Relaxed structures: SnV on amorphous ZrO2

The learned potential PET-MAD made the oxide and the electrode by melting and quenching. DFT then relaxed the atoms toward forces of 0.1 eV/Å.

A periodic stack of oxide and electrode (O84Sn30V29Zr42), relaxed in r2SCAN:
185
Lattice="10.5 0 0 0 10.5 0 0 0 27.1964" pbc="T T T"
Zr 3.655 9.698 0.013
Zr 3.165 2.784 0.127
O 6.552 5.7 0.057
Zr 0.891 6.282 0.312
Zr 9.196 9.705 0.676
O 7.823 8.027 0.777
Zr 9.815 2.707 0.852
Zr 6.565 1.43 1.007
O 0.273 4.558 1.103
O 5.021 3.08 1.237
O 0.024 8.061 1.167
O 0.033 0.748 1.303
O 3.372 0.806 1.286
O 4.908 8.518 1.294
O 7.769 3.179 1.402
O 4.647 5.933 1.815
O 7.503 10.267 1.802
Zr 6.534 4.799 1.861
O 2.318 2.921 2.087
O 2.386 9.115 2.097
O 1.895 6.381 2.178
Zr 1.716 0.552 2.491
Zr 6.87 8.376 2.455
Zr 3.657 7.533 2.702
O 7.376 6.335 2.901
O 5.779 1.301 3.026
O 10.119 2.92 2.965
Zr 1.114 4.418 3.147
Zr 0.565 7.94 3.155
Zr 4.166 2.746 3.289
O 8.743 8.441 3.456
O 10.315 6.046 3.599
O 5.744 4.159 3.675
O 0.422 9.965 3.712
O 5.284 8.068 3.899
O 2.76 1.256 4.099
O 3.009 4.393 4.1
O 8.51 1.047 4.192
O 2.329 7.703 4.333
Zr 8.637 6.589 4.628
Zr 6.493 0.998 4.929
O 8.393 4.603 4.915
Zr 9.383 2.802 4.98
O 0.733 3.734 5.096
Zr 9.422 9.959 5.167
O 4.801 2.342 5.259
O 10.208 7.972 5.451
O 7.406 9.587 5.504
Zr 6.241 4.339 5.596
O 6.847 6.537 5.782
O 4.968 10.278 5.762
O 7.337 2.59 5.89
Zr 3.254 0.807 6.023
Zr 5.656 8.259 5.964
Zr 2.624 4.378 6.128
Zr 1.943 7.906 6.264
O 1.866 9.947 6.274
O 9.896 1.165 6.373
O 4.548 4.807 6.463
O 3.901 7.879 6.683
O 1.732 5.981 6.753
O 2.52 2.474 7.044
V 9.998 1.521 8.206
Sn 10.161 4.109 8.462
V 1.758 2.29 8.701
Sn 6.413 1.815 8.836
Sn 6.718 9.202 8.806
Sn 9.758 9.271 9.179
Sn 3.147 10.382 9.306
Sn 5.764 4.688 9.875
Sn 8.56 6.085 9.87
Sn 2.3 5.035 10.045
V 8.443 3.048 10.5
V 8.089 0.527 10.606
Sn 0.342 1.258 10.846
Sn 3.613 2.451 10.819
Sn 1.548 8.733 11.083
Sn 5.362 10.098 11.278
V 7.668 8.598 11.41
V 6.433 2.284 11.676
Sn 0.475 4.262 12.204
Sn 5.239 6.836 12.164
Sn 9.964 7.015 12.342
V 9.519 9.774 12.297
Sn 7.587 4.796 12.596
V 9.005 2.142 12.674
V 4.796 3.979 12.815
V 4.816 1.233 13.32
V 7.3 0.043 13.378
V 0.785 0.361 13.644
V 7.55 7.655 13.586
Sn 2.507 2.442 13.95
Sn 2.396 8.348 13.864
V 5.381 9.074 13.936
V 6.887 2.643 14.099
Sn 2.942 5.375 14.28
V 5.752 5.323 14.592
V 9.672 8.625 14.626
V 9.406 0.83 14.878
V 0.425 6.277 14.851
Sn 9.54 3.606 15.139
V 3.329 0.104 15.305
V 4.94 3.087 15.407
V 7.383 9.247 15.722
V 5.397 0.457 15.809
Sn 8.165 6.352 15.836
V 1.019 9.63 15.845
V 1.057 1.44 16.223
V 7.398 1.47 16.186
V 6.965 3.955 16.59
Sn 4.826 8.191 16.601
Sn 1.611 4.412 16.823
V 9.383 10.092 16.955
Sn 4.505 5.196 17.315
Sn 0.084 7.516 17.282
Sn 3.478 1.883 17.575
Sn 9.381 2.35 17.877
Sn 2.726 9.595 18.063
V 5.987 2.749 18.155
Sn 7.725 7.84 18.312
Sn 6.777 0.054 18.388
O 6.345 3.417 19.91
O 4.675 6.272 20.331
O 0.38 7.78 20.487
O 8.242 5.679 20.687
O 5.123 1.082 21.046
O 3.024 2.483 20.987
O 1.718 5.457 21.057
Zr 10.181 6.045 21.119
Zr 6.439 6.705 21.09
O 10.18 3.866 21.239
O 1.348 0.565 21.279
O 7.971 1.678 21.255
Zr 4.903 3.205 21.347
Zr 8.131 3.587 21.398
O 6.546 8.666 21.585
Zr 0.519 9.354 21.635
Zr 3.262 6.734 21.697
Zr 6.837 0.152 21.828
Zr 3.314 0.366 21.772
O 2.827 8.814 21.768
Zr 1.634 3.589 21.891
O 9.071 9.704 22.039
O 6.39 4.713 22.158
O 3.496 4.492 22.598
O 5.109 6.928 22.743
O 9.975 6.238 23.031
O 5.508 2.588 23.168
O 5.147 10.338 23.266
O 8.425 3.497 23.525
O 2.828 1.15 23.571
O 2.719 6.777 23.673
O 0.582 9.026 23.69
O 7.524 0.525 23.903
O 1.113 3.825 23.869
Zr 5.445 8.421 23.983
Zr 9.024 9.606 24.058
Zr 6.188 4.381 24.211
O 7.482 8.243 24.216
O 10.03 0.897 24.632
Zr 2.784 4.856 24.668
Zr 9.749 5.076 24.718
O 7.689 5.612 24.742
Zr 4.907 1.372 24.79
Zr 1.937 8.124 24.976
O 3.699 9.084 24.982
Zr 8.377 2.079 25.056
O 4.77 5.531 25.07
Zr 1.487 1.054 25.181
O 3.783 3.134 25.232
O 1.159 6.081 25.42
O 6.464 2.731 25.514
O 9.445 3.492 26.05
O 5.67 7.832 25.969
O 9.121 8.99 26.031
O 3.368 1.006 26.109
Zr 7.718 7.235 26.11
O 1.531 9.821 26.21
O 9.507 6.252 26.423
O 5.601 0.411 26.709
O 1.238 2.367 26.698
O 2.93 4.9 26.904
O 2.793 7.581 26.918
O 8.435 1.184 27.04
Zr 4.593 6.369 26.988

A periodic stack of oxide and electrode (O84Sn30V29Zr42), relaxed in r2SCAN:
185
Lattice="10.5 0 0 0 10.5 0 0 0 26.2716" pbc="T T T"
O 8.416 6.705 0.029
Zr 2.083 3.191 0.23
Zr 8.965 3.21 0.489
O 2.676 1.231 0.664
Zr 6.762 5.735 0.871
O 7.461 1.966 1.138
O 0.358 4.476 1.068
O 3.006 6.43 1.16
O 10.359 2.006 1.346
Zr 8.996 8.338 1.39
O 5.17 0.858 1.518
O 0.121 6.987 1.466
Zr 1.995 8.398 1.519
O 8.316 10.289 1.764
O 8.317 4.596 2.013
O 0.264 9.484 1.979
O 3.124 3.489 2.099
O 5.649 4.923 2.403
O 7.493 7.377 2.382
Zr 3.571 1.522 2.546
O 3.112 9.796 2.472
Zr 10.143 0.738 2.821
Zr 6.841 0.728 2.862
Zr 10.292 5.349 2.925
Zr 3.538 5.458 2.874
O 1.587 1.353 3.399
O 2.262 7.596 3.423
O 5.675 9.583 3.451
O 5.665 2.409 3.616
O 8.413 1.97 3.712
Zr 7.072 4.059 3.668
O 1.602 4.989 3.758
O 4.694 6.944 3.77
O 9.985 6.979 4.143
Zr 6.814 8.017 4.239
Zr 3.86 8.921 4.177
O 8.002 9.779 4.257
O 9.077 4.468 4.418
O 3.867 0.914 4.62
O 4.042 4.363 4.794
O 6.818 5.749 4.911
O 10.326 0.414 4.964
Zr 1.839 0.985 5.346
Zr 1.195 7.497 5.281
O 2.301 9.418 5.417
Zr 4.833 2.626 5.562
O 0.594 2.831 5.6
Zr 9.083 2.466 5.715
O 6.888 3.082 5.73
O 5.282 8.179 5.723
Zr 1.977 4.337 5.822
O 2.885 6.407 5.93
O 8.008 7.829 5.915
Zr 8.93 5.953 5.999
Zr 4.889 6.198 5.97
O 0.466 5.682 6.129
Zr 8.977 9.678 6.053
O 2.939 2.504 6.345
O 0.026 8.511 6.5
O 8.534 0.959 6.827
O 8.797 4.11 7.012
O 5.156 4.281 7.117
V 6.98 3.978 7.582
Sn 7.324 6.538 8.712
Sn 6.197 9.729 8.721
Sn 2.273 4.516 8.937
Sn 10.331 6.523 8.87
Sn 4.431 7.18 9.004
V 5.005 4.319 9.089
Sn 0.363 2.307 9.413
Sn 6.977 2.289 9.664
Sn 3.901 1.379 9.772
Sn 1.784 7.941 10.281
Sn 8.845 9.309 10.261
Sn 8.976 4.298 10.789
V 6.441 5.32 10.926
V 6.393 7.91 11.049
V 1.039 5.199 11.235
V 3.76 5.73 11.238
V 4.124 9.199 11.241
Sn 1.482 0.248 11.414
V 6.005 0.078 11.508
V 2.3 3.141 11.518
V 9.678 6.905 11.595
Sn 5.063 3.297 11.933
V 10.26 2.377 12.215
V 3.87 0.99 12.748
V 2.129 6.807 12.834
V 7.948 8.458 12.81
V 5.13 7.168 12.905
Sn 8.188 0.618 13.017
V 7.925 5.9 12.956
V 7.859 3.421 13.146
V 0.111 4.629 13.276
V 3.038 4.818 13.351
V 5.827 9.665 13.745
Sn 10.319 7.845 14.007
Sn 3.161 9.008 14.009
V 5.757 1.784 14.071
Sn 1.749 2.294 14.074
V 6.002 4.935 14.052
V 9.48 2.263 14.626
V 9.172 4.945 15.123
V 4.183 6.569 15.073
Sn 6.965 7.278 15.168
V 3.887 0.791 15.322
V 8.489 9.562 15.268
Sn 1.474 5.754 15.459
Sn 0.6 10.425 15.612
Sn 4.174 3.63 15.673
Sn 7.277 3.323 16.064
Sn 6.332 0.6 16.406
V 4.957 8.778 16.359
Sn 0.403 3.19 16.804
Sn 9.639 7.119 16.937
Sn 5.781 5.58 17.439
Sn 2.989 7.074 17.526
V 7.416 8.898 17.475
Sn 9.049 0.761 17.608
Sn 2.616 10.054 17.637
Sn 3.078 2.431 18.011
O 5.595 8.607 18.221
O 7.995 8.402 19.254
O 1.545 4.726 19.591
Zr 9.939 8.219 19.852
O 5.774 3.403 19.998
O 8.884 3.36 19.961
Zr 6.103 8.422 20.213
Zr 2.601 6.212 20.383
O 9.561 6.245 20.449
O 10.005 10.14 20.402
O 1.523 7.977 20.552
Zr 10.41 4.377 20.667
Zr 2.709 9.736 20.748
O 4.404 7.196 20.769
Zr 4.237 2.832 21.066
O 4.622 9.748 21.105
O 2.709 1.22 21.209
Zr 7.321 3.183 21.256
O 6.88 6.814 21.266
O 7.113 9.822 21.377
O 3.665 4.846 21.572
O 5.696 1.705 21.925
O 1.186 5.83 22.068
O 9.634 8.275 22.094
Zr 9.01 10.355 22.128
O 0.935 3.27 22.258
O 8.379 1.814 22.366
O 8.954 4.38 22.361
Zr 8.627 6.404 22.383
Zr 5.268 6.306 22.55
O 6.138 4.252 22.635
O 1.857 9.579 22.596
Zr 5.711 10.411 22.909
O 3.568 2.854 23.113
O 0.044 0.79 23.214
Zr 2.087 1.189 23.182
Zr 1.104 7.72 23.155
Zr 2.406 4.545 23.304
O 2.986 6.944 23.347
O 5.411 8.293 23.483
Zr 9.831 2.774 23.603
O 7.154 6.471 23.745
O 7.541 9.957 23.838
O 9.979 6.675 23.95
O 3.74 0.271 24.019
O 4.444 5.297 24.252
Zr 5.459 3.426 24.55
O 1.361 2.568 24.653
O 5.926 1.366 24.837
Zr 6.988 8.087 24.935
O 9.672 4.243 25.084
O 8.867 1.829 25.176
O 1.948 5.144 25.241
O 1.362 7.644 25.34
Zr 3.492 6.86 25.408
O 3.928 3.264 25.777
Zr 0.041 6.027 25.803
O 8.655 9.125 25.847
Zr 7.595 0.469 25.922
O 6.845 4.182 25.86
Zr 4.273 0.164 26.001
O 6.023 9.57 26.025
O 5.554 6.924 26.079
O 3.381 8.835 26.239

A periodic stack of oxide and electrode (O84Sn30V29Zr42), relaxed in r2SCAN:
185
Lattice="10.5 0 0 0 10.5 0 0 0 26.7753" pbc="T T T"
Zr 4.479 0.152 0.071
O 2.8 1.824 0.097
O 5.526 4.991 0.118
Zr 3.784 3.72 0.209
Zr 7.516 1.937 0.317
O 9.314 3.076 0.346
O 5.421 2.08 0.487
O 1.187 7.826 0.621
O 2.818 9.792 0.805
O 0.606 0.515 0.857
O 2.706 5.335 1.003
O 8.554 0.394 1.071
O 7.753 5.758 1.229
O 6.132 10.004 1.296
O 8.888 8.47 1.436
Zr 5.673 6.25 1.726
O 1.063 2.98 1.761
O 4.357 7.797 1.813
O 0.019 5.412 1.94
Zr 2.263 1.223 2.124
O 7.37 2.736 2.237
O 3.666 3.243 2.322
Zr 2.38 8.238 2.291
O 4.235 0.671 2.426
Zr 9.461 3.476 2.454
Zr 9.784 10.103 2.542
Zr 9.025 6.783 2.623
Zr 1.984 4.564 2.921
O 6.769 7.56 2.919
Zr 5.532 2.203 2.987
O 1.452 10.037 3.039
Zr 5.469 9.317 3.137
O 9.825 1.596 3.301
O 0.058 8.062 3.342
O 5.484 5.312 3.382
O 2.304 6.538 3.491
O 8.477 4.887 3.569
O 3.618 9.027 3.915
O 6.338 0.512 3.97
O 2.147 1.732 4.231
O 0.233 3.912 4.188
O 8.783 9.71 4.26
Zr 6.294 6.504 4.841
O 8.599 6.986 4.807
O 5.317 2.86 4.872
O 2.75 4.466 4.876
O 6.118 8.618 5.118
Zr 2.403 10.179 5.098
Zr 0.104 2.019 5.272
Zr 9.286 5.029 5.424
Zr 10.181 8.329 5.404
Zr 2.582 6.427 5.536
O 0.406 0.021 5.595
O 4.526 6.563 5.734
Zr 7.341 10.037 5.653
O 1.771 8.34 5.797
Zr 3.256 2.7 5.917
O 8.814 2.979 5.897
O 0.343 6.254 5.884
O 7.185 5.078 6.037
O 3.582 0.726 6.232
Zr 6.63 3.139 6.44
O 1.4 2.702 6.616
O 6.803 1.137 6.846
O 8.811 9.045 6.81
O 4.672 3.331 7.354
V 6.888 0.329 8.6
V 8.28 9.372 8.597
Sn 3.748 6.501 8.726
Sn 4.316 10.124 9.01
V 4.052 3.805 9.057
Sn 8.641 6.585 9.102
Sn 7.599 3.727 9.295
Sn 1.253 10.318 9.569
V 6.017 8.174 9.678
Sn 1.043 7.318 9.828
Sn 1.673 3.114 10.167
Sn 8.983 0.836 10.428
Sn 5.458 2.061 10.543
V 5.331 4.96 10.539
V 3.736 8.345 10.934
V 9.657 3.689 11.213
V 6.068 9.993 11.31
V 3.244 0.707 11.403
V 7.795 5.441 11.422
Sn 8.434 8.403 11.508
Sn 2.959 5.696 11.835
V 7.726 2.582 12.02
V 0.57 1.785 12.28
V 3.521 3.027 12.264
Sn 5.713 7.224 12.292
Sn 10.386 6.036 12.459
Sn 1.469 9.362 12.521
V 4.252 9.597 13.051
V 9.122 0.134 13.175
V 5.272 1.369 13.243
Sn 6.009 4.37 13.268
V 1.417 3.869 13.354
V 9.016 3.878 13.565
V 2.591 1.243 13.772
V 7.969 6.529 13.829
V 9.863 8.318 14.078
Sn 6.783 9.45 14.133
Sn 7.479 1.898 14.78
Sn 0.108 1.997 14.995
Sn 3.888 3.384 15.112
V 5.553 6.992 15.086
V 1.085 9.944 15.135
V 9.95 5.668 15.236
Sn 2.485 5.959 15.162
V 9.058 10.055 15.538
V 4.92 0.889 15.639
V 7.145 5.202 15.785
Sn 3.577 8.907 15.819
V 7.92 7.566 15.919
V 8.89 3.662 16.45
Sn 0.252 7.839 16.764
Sn 2.562 1.117 16.954
Sn 1.062 4.085 17.155
Sn 6.458 9.544 17.238
Sn 6.343 2.762 17.286
Sn 5.709 6.732 17.794
Sn 10.441 0.003 17.862
Sn 8.773 5.911 18.123
Sn 9.209 2.732 19.062
O 1.96 5.968 19.59
O 3.057 9.268 19.82
O 5.308 0.947 20.093
O 4.543 4.152 20.115
Zr 5.037 9.508 20.384
O 7.561 3.387 20.466
O 10.422 8.179 20.502
O 7.037 9.108 20.458
Zr 1.371 9.708 20.585
Zr 3.605 5.789 20.721
Zr 5.604 2.723 20.903
Zr 0.575 6.239 20.95
O 4.877 7.349 21.147
O 1.708 1.163 21.241
O 10.015 4.463 21.157
O 7.368 6.294 21.405
Zr 8.494 8.3 21.411
Zr 0.641 2.794 21.813
O 1.946 4.4 21.883
Zr 8.184 4.577 22.049
O 2.142 6.964 22.016
O 4.524 10.025 22.338
O 9.375 9.876 22.43
O 1.882 9.513 22.525
O 4.292 2.318 22.571
O 9.643 6.754 22.607
O 6.487 3.626 22.69
O 4.328 5.308 22.724
Zr 5.869 6.611 22.83
O 9.461 2.451 22.924
Zr 2.943 0.739 23.137
O 6.914 0.871 23.123
O 7.312 8.331 23.281
O 1.802 2.407 23.585
Zr 2.571 7.913 23.721
Zr 8.912 0.664 23.804
Zr 2.885 4.232 23.757
O 4.63 7.88 23.861
Zr 5.808 9.69 23.926
O 7.531 5.666 23.99
Zr 5.847 2.412 24.144
Zr 9.114 7.349 24.48
O 4.583 0.792 24.712
O 2.55 6.036 24.759
O 0.763 7.739 24.877
O 2.497 9.789 24.878
O 4.323 3.549 25.002
O 0.098 0.931 25.126
O 7.247 3.256 25.443
O 9.294 9.249 25.364
O 7.389 0.532 25.506
O 9.709 5.741 25.71
O 1.688 3.97 25.809
O 7.537 7.337 25.923
O 5.582 9.202 25.869
Zr 7.593 5.217 26.073
Zr 0.91 9.565 26.072
Zr 1.167 6.031 26.336
Zr 0.659 2.333 26.462
Zr 7.608 9.246 26.759

A periodic stack of oxide and electrode (O84Sn30V29Zr42), relaxed in r2SCAN:
185
Lattice="10.5 0 0 0 10.5 0 0 0 27.3458" pbc="T T T"
Zr 7.219 5.747 0.046
Zr 3.076 9.979 0.025
O 7.554 0.519 0.069
O 8.048 3.463 0.072
Zr 6.749 9.164 0.098
Zr 6.108 2.19 0.183
Zr 3.62 6.411 0.299
O 1.634 6.538 0.553
O 9.794 1.659 1.082
O 10.488 4.179 1.144
O 7.869 7.703 1.07
O 3.395 8.345 1.206
O 9.96 9.502 1.297
O 2.096 0.493 1.393
O 2.901 4.585 1.598
O 4.661 1.863 1.716
O 5.661 9.52 1.905
O 7.494 5.033 1.994
O 4.968 6.486 2.03
O 10.219 6.984 1.979
O 7.049 2.198 2.128
Zr 8.77 3.298 2.126
Zr 1.023 5.439 2.28
Zr 0.401 0.649 2.451
Zr 3.374 2.959 2.773
Zr 4.397 8.196 2.976
Zr 9.005 8.334 2.955
Zr 6.105 0.68 3.152
O 7.908 10.116 3.265
Zr 6.234 5.574 3.437
O 1.639 2.112 3.467
O 9.549 1.972 3.57
O 9.763 4.552 3.598
O 2.502 7.495 3.659
O 4.711 4.184 3.796
O 7.487 7.191 3.954
O 10.446 9.776 3.974
O 1.936 4.617 4.154
O 4.458 1.653 4.397
O 5.213 9.563 4.415
O 4.979 6.873 4.687
O 10.037 7.302 4.669
Zr 0.282 3.159 4.85
O 7.008 1.537 4.906
O 7.113 4.45 4.926
Zr 8.779 0.533 5.058
Zr 1.343 8.293 5.084
Zr 3.307 5.691 5.258
Zr 8.88 5.737 5.383
Zr 5.542 3.082 5.501
O 2.458 9.875 5.648
Zr 6.601 8.122 5.85
Zr 4.277 0.013 6.001
O 10.143 1.647 6.01
O 8.038 9.44 5.969
O 10.127 4.513 6.201
O 2.119 6.898 6.252
O 4.275 4.4 6.37
O 7.635 6.667 6.651
O 5.108 1.675 7.004
O 5.24 9.09 7.002
Sn 10.034 9.12 8.853
Sn 5.964 1.575 9.016
Sn 9.031 1.41 9.147
Sn 2.449 9.882 9.613
Sn 5.609 9.281 9.774
Sn 9.605 5.652 10.429
Sn 6.028 6.275 10.625
Sn 2.206 5.622 11.001
V 0.404 0.551 11.128
Sn 2.358 2.541 11.194
Sn 5.623 3.48 11.179
V 0.608 8.064 11.199
Sn 8.38 9.782 11.238
V 3.706 8.067 11.516
Sn 9.303 3.05 11.706
Sn 4.729 0.144 12.297
V 8.374 7.242 12.276
V 2.001 9.611 12.299
V 7.031 1.691 13.008
V 4.207 5.143 13.235
V 7.604 5.129 13.175
V 4.095 2.836 13.332
V 10.051 8.558 13.345
Sn 5.78 7.383 13.392
V 9.54 0.691 13.465
V 0.789 2.155 13.484
V 9.898 5.622 13.454
V 2.001 4.209 13.631
Sn 1.976 7.11 13.552
V 7.267 9.703 13.795
V 8.995 3.115 14.422
V 4.034 9.117 14.542
V 8.055 7.344 14.832
Sn 1.38 10.101 14.829
V 5.056 0.899 14.897
Sn 6.194 3.496 14.933
V 7.585 0.92 15.364
Sn 2.591 2.276 15.567
V 9.198 9.429 15.642
V 6.19 9.025 15.822
V 8.309 5.12 15.867
Sn 3.248 5.304 15.879
V 5.859 6.16 15.865
V 10.156 1.302 16.037
Sn 0.041 6.857 15.979
V 0.367 3.966 16.053
V 3.548 10.434 16.545
V 8.427 2.784 16.844
Sn 4.064 8.028 17.252
Sn 5.775 1.248 17.604
Sn 7.671 7.341 17.682
Sn 1.011 9.368 17.678
Sn 6.452 4.272 18.029
Sn 8.263 10.396 18.099
Sn 2.24 4.608 18.49
Sn 9.478 4.936 18.537
Sn 2.598 1.648 18.565
Sn 10.218 2.031 18.697
V 4.592 6.002 18.68
O 5.006 6.731 20.319
O 0.244 9.929 20.674
O 0.527 6.654 20.949
O 2.741 1.211 20.977
O 2.801 8.429 21.077
O 5.596 9.602 21.129
Zr 7.348 0.207 21.169
O 0.965 3.092 21.192
O 6.76 2.118 21.328
Zr 6.461 4.053 21.282
O 4.462 4.165 21.356
Zr 10.46 4.803 21.568
Zr 3.282 6.534 21.568
O 7.404 5.89 21.712
Zr 0.559 1.098 21.761
Zr 6.426 7.64 21.768
Zr 0.669 8.425 21.821
O 8.066 8.923 21.865
Zr 3.709 10.153 21.941
O 9.086 1.061 22.233
Zr 2.974 3.023 22.174
O 8.671 3.848 22.23
O 2.036 5.012 22.32
O 4.827 6.804 22.907
O 1.76 10.055 22.857
O 4.165 1.417 23.14
O 6.835 0.331 23.327
O 2.185 7.385 23.309
O 1.428 2.102 23.431
O 6.427 3.92 23.392
O 10.18 5.618 23.48
Zr 7.918 2.186 23.654
O 10.213 8.822 23.654
O 4.333 9.293 23.734
Zr 8.071 5.382 23.753
O 7.178 7.498 23.767
O 3.305 3.842 24.09
Zr 8.276 9.363 24.124
Zr 1.649 5.663 24.393
Zr 1.768 8.953 24.706
Zr 5.039 0.514 24.825
O 8.796 3.669 24.805
O 8.854 0.715 24.921
Zr 5.122 7.578 24.894
Zr 5.099 4.05 25.164
O 6.378 2.152 25.294
Zr 2.172 2.347 25.257
O 6.65 5.554 25.301
O 2.803 0.303 25.408
O 6.32 9.294 25.366
O 0.883 7.149 25.51
O 3.846 5.822 25.601
O 1.252 4.237 25.758
O 3.392 8.28 25.975
O 4.078 2.471 26.102
O 0.377 1.89 26.159
O 8.786 8.874 26.196
Zr 9.905 3.707 26.534
O 0.899 9.488 26.547
O 9.144 5.89 26.66
Zr 9.609 0.307 26.835
O 5.697 7.276 26.95
O 4.977 0.182 26.956
O 5.593 4.261 27.25
Zr 10.278 7.627 27.281

A periodic stack of oxide and electrode (O84Sn30V29Zr42), relaxed in r2SCAN:
185
Lattice="10.5 0 0 0 10.5 0 0 0 26.7468" pbc="T T T"
O 0.572 9.254 0.064
Zr 9.722 0.234 0.21
Zr 2.036 2.692 0.198
Zr 7.438 3.057 0.572
Zr 9.819 5.791 0.656
O 3.22 4.219 0.778
O 3.661 6.715 1.133
O 5.841 9.89 1.148
O 3.36 1.479 1.248
O 0.707 4.089 1.215
O 0.995 6.763 1.176
O 3.125 9.319 1.31
O 0.705 1.446 1.355
O 6.229 7.347 1.422
O 6.042 1.944 1.703
O 8.639 4.403 1.73
O 5.895 4.564 1.651
O 8.59 9.551 1.697
O 8.588 1.663 1.883
Zr 2.247 5.432 2.182
O 9.027 6.893 2.197
Zr 4.524 8.205 2.38
Zr 7.114 0.238 2.603
Zr 2.231 0.458 2.61
Zr 10.149 2.844 2.728
Zr 7.225 6.011 2.696
O 0.793 9.514 3.22
Zr 5.379 3.261 3.266
Zr 9.481 8.525 3.373
O 3.615 4.481 3.452
O 2.913 7.083 3.553
O 0.723 4.632 3.666
O 5.504 6.847 3.733
O 5.735 9.403 3.705
O 1.273 1.945 3.825
O 3.839 1.87 3.781
O 3.295 9.794 3.937
O 6.932 4.43 4.06
O 6.306 1.5 4.232
O 7.942 7.318 4.338
O 8.269 9.972 4.301
O 9.228 2.165 4.505
O 0.26 7.324 4.622
Zr 1.96 8.495 4.931
Zr 4.544 0.408 5.115
Zr 2.788 3.241 5.133
Zr 4.213 5.957 5.099
Zr 6.443 8.181 5.252
O 4.794 3.938 5.494
Zr 0.356 5.413 5.523
Zr 7.669 1.07 5.825
Zr 0.232 1.525 5.76
O 2.463 5.299 5.802
O 3.989 7.967 5.841
O 1.146 10.186 5.818
O 9.009 4.974 5.973
O 0.966 3.341 6.132
O 3.148 1.504 6.215
Zr 7.099 4.564 6.167
O 6.004 6.347 6.208
O 6.179 10.089 6.21
O 7.011 2.691 6.73
O 9.278 0.893 6.896
V 2.37 10.439 7.28
V 3.661 8.843 7.55
Sn 1.08 7.547 7.796
Sn 9.3 9.127 8.756
Sn 4.197 0.815 9.212
Sn 7.967 5.846 9.159
Sn 0.811 1.325 9.303
Sn 0.642 4.485 9.503
Sn 5.72 7.986 9.619
V 1.71 9.318 9.817
Sn 2.962 6.747 10.015
Sn 3.851 3.735 10.14
Sn 7.213 0.266 10.22
V 10.435 7.154 10.446
Sn 6.963 3.402 10.669
V 8.101 7.877 11.216
V 10.189 10.012 11.355
Sn 3.953 9.763 11.504
Sn 9.963 2.588 11.642
V 9.08 5.316 11.733
V 6.378 6.107 11.753
V 1.638 8.392 11.983
V 1.057 5.633 12.154
V 1.603 0.593 12.332
V 5.96 8.269 12.524
Sn 2.73 3.227 12.786
V 9.952 7.689 12.858
Sn 3.623 6.613 12.993
Sn 8.194 9.758 13.331
Sn 7.088 4.104 13.667
V 7.78 6.917 13.784
V 0.389 9.993 14.025
V 3.112 9.236 14.135
Sn 5.325 0.481 14.175
V 0.514 2.288 14.258
V 1.351 7.471 14.338
Sn 10.054 5.274 14.35
V 5.704 6.328 14.616
V 2.505 1.216 14.89
V 2.281 5.047 14.873
V 6.322 8.542 15.213
Sn 4.626 3.855 15.453
V 9.308 8.553 15.697
V 8.211 0.201 15.847
V 3.361 7.005 15.835
Sn 8.805 3.17 15.99
V 8.19 6.225 16.159
V 0.122 0.939 16.285
V 1.549 9.266 16.26
Sn 4.171 9.605 16.735
Sn 1.64 3.197 16.823
Sn 0.773 6.585 16.891
Sn 5.622 6.375 17.294
Sn 4.619 1.984 17.574
V 2.128 0.681 17.798
Sn 7.153 9.083 17.785
Sn 7.9 1.626 18.187
Sn 10.063 9.705 18.272
Sn 8.546 6.496 18.72
O 2.04 0.584 19.757
O 9.966 6.551 20.26
O 7.172 6.976 20.306
O 2.748 7.417 20.446
O 1.486 4.228 20.527
O 4.752 9.876 20.465
O 4.647 5.027 20.74
Zr 2.838 9.327 20.725
O 6.901 0.58 20.831
Zr 1.527 2.152 20.935
O 10.026 2.578 20.944
O 8.046 4.326 20.894
Zr 6.537 8.861 20.94
Zr 8.031 2.17 21.221
Zr 2.82 5.565 21.225
Zr 9.988 4.766 21.376
Zr 6.362 5.532 21.489
O 3.441 2.221 21.68
O 8.422 8.954 21.796
O 1.081 9.36 21.848
Zr 5.125 0.986 21.915
Zr 10.137 7.879 21.87
O 6.298 2.812 22.111
O 5.38 7.525 22.143
O 1.116 6.415 22.446
O 8.993 6.245 22.748
O 3.484 9.896 22.683
O 6.181 9.898 22.92
O 1.36 1.528 22.97
O 8.674 1.202 23.081
O 0.126 3.984 23.076
O 2.866 4.603 23.068
O 6.335 5.303 23.469
O 4.867 1.712 23.817
Zr 3.07 2.659 23.812
O 10.113 8.828 23.807
Zr 8.247 9.75 23.764
Zr 1.387 10.021 23.831
Zr 4.829 8.554 23.905
O 8.237 3.684 24.085
Zr 6.217 3.317 24.226
Zr 1.293 5.387 24.247
Zr 9.888 2.487 24.309
O 7.217 7.992 24.355
Zr 8.054 5.93 24.556
O 2.685 8.826 24.838
O 0.12 0.652 25.069
O 1.431 3.379 25.105
O 4.391 3.953 25.096
O 10.029 5.474 25.371
O 5.34 9.763 25.448
O 3.029 1.395 25.543
O 2.433 6.272 25.572
O 5.172 7.167 25.59
O 8.143 9.989 25.827
O 6.352 1.998 25.907
O 6.795 4.641 25.98
O 9.145 2.366 26.258
O 8.252 6.882 26.433
Zr 4.75 5.386 26.526
Zr 6.829 8.421 26.471
Zr 4.851 0.832 26.601
Zr 2.177 8.054 26.72
